Relaxed surfaces of LaB3N (I4/mmm)

Miller indices refer to the conventional cell with roughly a = 4.1 Å, c = 14.1 Å. A slab's termination, or an adsorbate's site, needn't be the most stable one. Unless it was free, the lattice is the bulk crystal's, which may come from another functional.

A (001) slab (12 B, 4 La and 4 N atoms), relaxed in r2SCAN:
20
Lattice="4.0646 0 0 0 4.0646 0 0 0 28.2554" pbc="T T F"
N 0.527 4.048 7.844
La 1.884 2.016 8.365
B 0.149 4.048 9.228
B 0.09 1.204 10.501
B 0.09 2.828 10.501
B 2.933 4.048 10.456
B 1.312 4.048 10.569
B 0.045 4.048 11.764
La 2.142 2.016 12.724
N 3.961 4.048 13.195
N 2.143 2.016 15.065
La 3.962 4.048 15.536
B 1.995 2.016 16.496
B 0.728 2.016 17.692
B 1.95 0.796 17.759
B 3.171 2.016 17.804
B 1.95 3.236 17.759
B 1.891 2.016 19.032
La 0.155 4.048 19.895
N 1.513 2.016 20.416

A (112) slab (24 B, 8 La and 8 N atoms), relaxed in r2SCAN:
40
Lattice="5.7482 0 0 0 7.7836 0 0 0 25.3954" pbc="T T F"
B 0 1.144 8.13
B 0.762 7.403 8.183
B 4.986 7.403 8.183
La 2.874 1.988 8.455
N 0 2.445 8.49
B 2.028 6.984 9.104
B 3.72 6.984 9.104
N 2.874 4.105 9.288
La 0 4.77 9.33
B 2.874 5.506 9.557
B 2.874 0.079 10.426
B 2.006 6.423 10.794
B 3.742 6.423 10.794
N 2.874 1.456 10.879
La 0 0.934 10.956
N 0 3.142 11.775
La 2.874 3.648 11.831
B 0.873 5.977 11.888
B 4.876 5.977 11.888
B 0 4.496 12.244
B 0 6.827 13.152
B 0.873 5.345 13.507
B 4.876 5.345 13.507
N 0 0.397 13.621
La 2.874 7.675 13.564
La 0 2.605 14.439
N 2.874 2.083 14.517
B 2.006 4.9 14.601
B 3.742 4.9 14.601
B 2.874 3.46 14.97
B 2.874 5.816 15.838
La 0 6.553 16.065
N 2.874 7.218 16.108
B 2.028 4.338 16.291
B 3.72 4.338 16.291
N 0 1.094 16.905
La 2.874 1.55 16.941
B 0.762 3.919 17.212
B 4.986 3.919 17.212
B 0 2.395 17.265

A (110) slab (24 B, 8 La and 8 N atoms), relaxed in r2SCAN with the first 12 atoms held:
40
Lattice="5.7482 0 0 -2.8741 7.2336 0 0 0 26.2723" pbc="T T F"
B 2.01 0 11.558
B 3.738 0 11.558
B 0.864 0 12.704
B 4.884 0 12.704
B 0 1.257 13.568
La 2.874 2.207 13.568
N 0 2.691 13.568
N 2.874 4.543 13.568
La 0 5.027 13.568
B 2.874 5.976 13.568
B 0.864 0 14.432
B 4.884 0 14.432
B 0 1.336 7.983
B 2.874 5.898 7.983
La 2.874 2.185 8.138
N 0 2.691 8.066
N 2.874 4.542 8.066
La 0 5.048 8.138
B 0.917 0 8.466
B 4.832 0 8.466
B 1.979 0 9.79
B 3.77 0 9.79
B 2.874 1.239 10.689
N 2.874 2.68 10.661
N 0 4.554 10.661
B 0 5.995 10.689
La 0 2.178 10.797
La 2.874 5.055 10.797
B 1.995 0 15.611
B 3.753 0 15.611
N 2.874 2.679 16.163
N 0 4.555 16.163
La 0 2.199 16.289
La 2.874 5.035 16.289
B 2.874 1.284 16.426
B 0 5.949 16.426
B 2.003 0 17.378
B 3.745 0 17.378
B 0.754 0 18.314
B 4.994 0 18.314

A (211) slab (36 B, 12 La and 12 N atoms), relaxed in r2SCAN:
60
Lattice="7.7836 0 0 -3.1838 8.5128 0 0 0 26.1478" pbc="T T F"
B 1.032 0.563 8.199
N 2.2 1.159 8.331
B 6.007 4.46 8.354
B 4.736 7.479 8.384
La 4.505 1.961 8.61
B 7.24 0.299 8.677
B 5.384 6.034 8.712
La 0.925 3.372 9.12
B 4.491 4.603 9.29
N 3.197 3.965 9.385
B -0.927 5.474 9.584
B 5.975 4.019 10.038
N 0.407 5.851 10.007
B 6.992 1.095 10.12
La 2.578 6.713 10.248
B 5.355 5.536 10.477
La -1.129 8.213 10.695
N 4.197 0.642 10.825
B 6.361 2.616 10.75
B 5.525 1.11 11.095
B 0.073 1.966 11.407
N 1.372 2.537 11.634
B 7.008 0.49 11.787
La 3.588 3.323 11.953
B 4.902 6.121 11.966
B 6.369 1.996 12.344
La -0.09 4.834 12.416
B 4.257 7.626 12.546
N 2.104 5.618 12.807
B 3.44 6.127 12.941
B -2.024 7.017 13.207
N -0.688 7.526 13.341
B 4.943 5.518 13.602
La 1.507 8.31 13.732
B 6.014 2.636 13.804
La 1.012 1.309 14.195
B 4.297 7.023 14.181
B 5.375 4.142 14.361
N 3.228 2.094 14.514
B 4.527 2.665 14.741
B -0.925 3.521 15.053
N 0.403 3.989 15.323
B 6.022 2.016 15.398
La 2.545 4.932 15.453
B 3.845 7.608 15.671
La -1.162 6.431 15.9
B 5.392 3.536 16.028
B 6.408 0.612 16.109
N 1.01 7.293 16.141
B 2.344 7.671 16.564
N 1.403 0.666 16.763
B 0.109 0.028 16.858
La 3.674 1.259 17.028
B 3.815 7.11 17.436
La 0.094 2.67 17.538
B 5.144 4.332 17.471
B 6.376 0.172 17.794
N 2.4 3.472 17.817
B 4.464 5.665 17.764
B 3.568 4.068 17.949
